Relaxed structures from a DFT study of the hcp Ru(0001) / MnP-type NiSi(010) junction

They can include metastable forms and reference structures, such as a clean host or a free molecule. Learned potentials proposed many of the starting structures, and made any amorphous part.

The stack (45 Ni, 65 Ru and 45 Si atoms), relaxed in r2SCAN under constraints:
155
Lattice="7.3572 0 0 2.681 11.4025 0 0 0 35" pbc="T T F"
Ru 3.162 0.588 6.5
Ru 0.538 1.465 6.5
Ru 5.272 2.342 6.5
Ru 2.648 3.219 6.5
Ru 7.382 4.096 6.5
Ru 4.759 4.973 6.5
Ru 2.135 5.85 6.5
Ru 6.869 6.727 6.5
Ru 4.245 7.604 6.5
Ru 8.979 8.482 6.5
Ru 6.356 9.359 6.5
Ru 3.732 10.236 6.5
Ru 8.466 11.113 6.5
Ru 4.728 0.874 8.62
Ru 2.105 1.751 8.62
Ru 6.838 2.629 8.62
Ru 4.215 3.506 8.62
Ru 1.591 4.383 8.62
Ru 6.325 5.26 8.62
Ru 3.702 6.137 8.62
Ru 8.435 7.014 8.62
Ru 5.812 7.891 8.62
Ru 3.188 8.768 8.62
Ru 7.922 9.645 8.62
Ru 5.299 10.523 8.62
Ru 10.032 11.4 8.62
Ru 3.162 0.59 10.747
Ru 0.542 1.469 10.746
Ru 5.274 2.343 10.731
Ru 2.642 3.216 10.741
Ru 7.384 4.104 10.728
Ru 4.753 4.974 10.74
Ru 2.141 5.848 10.746
Ru 6.876 6.736 10.747
Ru 4.263 7.609 10.726
Ru 8.979 8.481 10.732
Ru 6.355 9.364 10.738
Ru 3.742 10.243 10.731
Ru 8.475 11.114 10.734
Ru 4.734 0.859 12.845
Ru 6.847 2.631 12.831
Ru 6.298 5.28 12.845
Ru 3.71 6.151 12.839
Ru 8.455 6.985 12.847
Ru 3.217 8.778 12.833
Ru 7.913 9.645 12.837
Ru 7.346 0.016 12.858
Ru 2.099 1.747 12.858
Ru 4.189 3.502 12.855
Ru 1.594 4.386 12.867
Ru 5.857 7.923 12.883
Ru 5.315 10.54 12.871
Ru 5.253 2.347 14.867
Ru 7.345 4.122 14.885
Ru 4.286 7.623 14.907
Ru 9.025 8.478 14.86
Ru 3.753 10.268 14.942
Ru 2.675 3.207 14.982
Ru 4.667 4.97 14.992
Ru 6.383 9.418 15.043
Ru 8.461 11.088 14.976
Ru 3.192 0.573 15.074
Ru 0.506 1.497 15.111
Ru 2.196 5.81 15.052
Ru 6.903 6.746 15.065
Si 6.655 2.79 16.771
Si 6.026 5.376 16.834
Si 8.587 7.067 16.842
Si 3.324 8.808 16.8
Si 6.032 8.01 16.938
Si 9.934 11.389 16.941
Si 2.007 1.556 16.968
Si 3.143 4.429 17.025
Ni 8.337 9.441 17.038
Si 4.535 0.06 17.071
Ni 4.15 2.381 17.141
Ni 8.289 4.732 17.168
Ni 3.899 6.522 17.182
Ni 4.983 10.593 17.239
Ni 6.012 1.414 18.481
Ni 6.533 4.093 18.681
Ni 2.219 8.013 18.674
Ni 4.752 8.5 18.703
Ni 2.191 3.005 18.802
Ni 5.736 6.355 18.89
Ni 1.031 0.628 19.005
Si 7.94 5.942 19.08
Ni 7.266 8.263 19.121
Si 6.215 10.327 19.14
Ni 4.17 4.429 19.18
Ni 8.463 10.546 19.235
Si 4.154 2.203 19.412
Si 3.271 9.93 19.423
Si 3.568 6.525 19.539
Si 7.593 2.551 19.734
Si 6.651 0.6 20.838
Ni 4.388 0.51 20.908
Si 2.28 1.428 20.886
Ni 5.684 2.939 20.938
Si 2.697 4.524 20.88
Si 5.661 5.221 20.889
Ni 1.658 6.698 20.908
Si 5.891 8.227 20.869
Si 8.754 8.995 20.875
Ni 7.84 4.402 21.006
Ni 3.652 8.263 21.041
Ni 4.879 10.564 20.968
Ni 0.791 0.646 22.622
Si 4.198 2.12 22.597
Ni 2.029 2.986 22.597
Ni 4.181 4.413 22.618
Si 7.511 5.956 22.623
Si 3.128 6.559 22.64
Ni 5.339 6.793 22.616
Ni 7.465 8.229 22.597
Si 6.422 10.357 22.621
Ni 8.634 10.616 22.622
Si 7.157 2.78 22.653
Si 3.426 9.777 22.677
Ni 4.408 0.567 24.312
Si 6.628 0.786 24.312
Si 2.243 1.432 24.312
Ni 5.592 2.941 24.312
Ni 7.754 4.368 24.312
Si 2.617 4.587 24.312
Si 5.589 5.233 24.312
Ni 8.938 6.741 24.312
Ni 3.743 8.169 24.312
Si 5.963 8.388 24.312
Si 8.935 9.034 24.312
Ni 4.927 10.542 24.312
Ni 0.796 0.624 26.005
Si 4.145 2.132 26.005
Si 7.118 2.778 26.005
Ni 1.981 2.997 26.005
Ni 4.142 4.425 26.005
Si 7.491 5.933 26.005
Si 3.107 6.579 26.005
Ni 5.327 6.798 26.005
Ni 7.488 8.226 26.005
Si 3.48 9.734 26.005
Si 6.453 10.38 26.005
Ni 8.673 10.599 26.005
Ni 4.408 0.567 27.698
Si 6.628 0.786 27.698
Si 2.243 1.432 27.698
Ni 5.592 2.941 27.698
Ni 7.754 4.368 27.698
Si 2.617 4.587 27.698
Si 5.589 5.233 27.698
Ni 8.938 6.741 27.698
Ni 3.743 8.169 27.698
Si 5.963 8.388 27.698
Si 8.935 9.034 27.698
Ni 4.927 10.542 27.698

One of the parted halves (65 Ru atoms), relaxed in r2SCAN with the first 26 atoms held:
65
Lattice="7.3572 0 0 2.681 11.4025 0 0 0 35" pbc="T T F"
Ru 3.162 0.588 6.5
Ru 0.538 1.465 6.5
Ru 5.272 2.342 6.5
Ru 2.648 3.219 6.5
Ru 7.382 4.096 6.5
Ru 4.759 4.973 6.5
Ru 2.135 5.85 6.5
Ru 6.869 6.727 6.5
Ru 4.245 7.604 6.5
Ru 8.979 8.482 6.5
Ru 6.356 9.359 6.5
Ru 3.732 10.236 6.5
Ru 8.466 11.113 6.5
Ru 4.728 0.874 8.62
Ru 2.105 1.751 8.62
Ru 6.838 2.629 8.62
Ru 4.215 3.506 8.62
Ru 1.591 4.383 8.62
Ru 6.325 5.26 8.62
Ru 3.702 6.137 8.62
Ru 8.435 7.014 8.62
Ru 5.812 7.891 8.62
Ru 3.188 8.768 8.62
Ru 7.922 9.645 8.62
Ru 5.299 10.523 8.62
Ru 10.032 11.4 8.62
Ru 3.164 0.592 10.743
Ru 0.541 1.47 10.742
Ru 5.275 2.347 10.742
Ru 2.651 3.224 10.742
Ru 7.385 4.101 10.742
Ru 4.761 4.978 10.742
Ru 2.138 5.855 10.742
Ru 6.871 6.732 10.742
Ru 4.248 7.609 10.743
Ru 8.982 8.486 10.742
Ru 6.359 9.363 10.742
Ru 3.735 10.241 10.742
Ru 8.469 11.118 10.743
Ru 7.353 -0.001 12.881
Ru 4.731 0.876 12.881
Ru 2.106 1.753 12.881
Ru 6.841 2.63 12.881
Ru 4.217 3.507 12.882
Ru 1.594 4.385 12.881
Ru 6.327 5.261 12.882
Ru 3.704 6.139 12.881
Ru 8.438 7.016 12.882
Ru 5.814 7.893 12.881
Ru 3.191 8.77 12.881
Ru 7.924 9.647 12.882
Ru 5.302 10.524 12.882
Ru 3.176 0.593 14.916
Ru 0.548 1.47 14.917
Ru 5.286 2.347 14.917
Ru 2.659 3.223 14.917
Ru 7.396 4.101 14.916
Ru 4.771 4.978 14.916
Ru 2.146 5.856 14.916
Ru 6.88 6.731 14.916
Ru 4.257 7.61 14.917
Ru 8.994 8.486 14.916
Ru 6.366 9.364 14.917
Ru 3.746 10.241 14.916
Ru 8.475 11.117 14.917

One of the parted halves (42 Ni and 42 Si atoms), relaxed in r2SCAN with the first 36 atoms held:
84
Lattice="7.3572 0 0 2.681 11.4025 0 0 0 35" pbc="T T F"
Ni 7.003 0.271 23.934
Si 1.866 0.49 23.934
Si 4.838 1.136 23.934
Ni 0.83 2.644 23.934
Ni 2.992 4.072 23.934
Si 5.212 4.291 23.934
Si 8.184 4.936 23.934
Ni 4.176 6.445 23.934
Ni 6.338 7.872 23.934
Si 8.558 8.091 23.934
Si 4.173 8.737 23.934
Ni 7.522 10.246 23.934
Ni 3.391 0.327 25.627
Si 6.741 1.836 25.627
Si 2.356 2.482 25.627
Ni 4.576 2.701 25.627
Ni 6.737 4.128 25.627
Si 2.729 5.637 25.627
Si 5.702 6.283 25.627
Ni 7.922 6.502 25.627
Ni 2.726 7.929 25.627
Si 6.075 9.438 25.627
Si 9.048 10.083 25.627
Ni 3.911 10.303 25.627
Ni 7.003 0.271 27.32
Si 1.866 0.49 27.32
Si 4.838 1.136 27.32
Ni 0.83 2.644 27.32
Ni 2.992 4.072 27.32
Si 5.212 4.291 27.32
Si 8.184 4.936 27.32
Ni 4.176 6.445 27.32
Ni 6.338 7.872 27.32
Si 8.558 8.091 27.32
Si 4.173 8.737 27.32
Ni 7.522 10.246 27.32
Si 1.858 0.577 17.221
Si 4.891 1.088 17.229
Si 5.202 4.382 17.221
Si 8.236 4.887 17.229
Si 8.549 8.183 17.222
Si 4.224 8.694 17.228
Ni 6.994 0.25 17.329
Ni 0.817 2.614 17.299
Ni 2.982 4.053 17.329
Ni 4.162 6.42 17.299
Ni 6.327 7.857 17.329
Ni 7.507 10.219 17.3
Ni 3.382 0.329 18.897
Si 6.754 1.844 18.875
Si 2.367 2.489 18.873
Ni 4.591 2.69 18.866
Ni 6.728 4.129 18.896
Si 2.743 5.646 18.874
Si 5.713 6.292 18.873
Ni 7.937 6.491 18.865
Ni 2.717 7.931 18.897
Si 6.087 9.447 18.876
Si 9.058 10.092 18.875
Ni 3.924 10.292 18.871
Si 8.195 4.939 20.55
Ni 7.002 0.266 20.588
Si 1.856 0.5 20.556
Si 4.849 1.137 20.551
Ni 0.83 2.646 20.585
Ni 2.991 4.067 20.587
Si 5.202 4.3 20.555
Ni 4.176 6.446 20.586
Ni 6.337 7.867 20.587
Si 8.548 8.1 20.555
Si 4.184 8.738 20.551
Ni 7.522 10.247 20.587
Ni 3.395 0.335 22.244
Ni 4.582 2.708 22.248
Ni 6.741 4.136 22.243
Ni 7.928 6.508 22.248
Ni 2.73 7.936 22.243
Ni 3.917 10.309 22.248
Si 6.731 1.842 22.256
Si 2.363 2.474 22.257
Si 2.72 5.642 22.256
Si 5.71 6.274 22.258
Si 6.066 9.443 22.256
Si 9.056 10.075 22.258
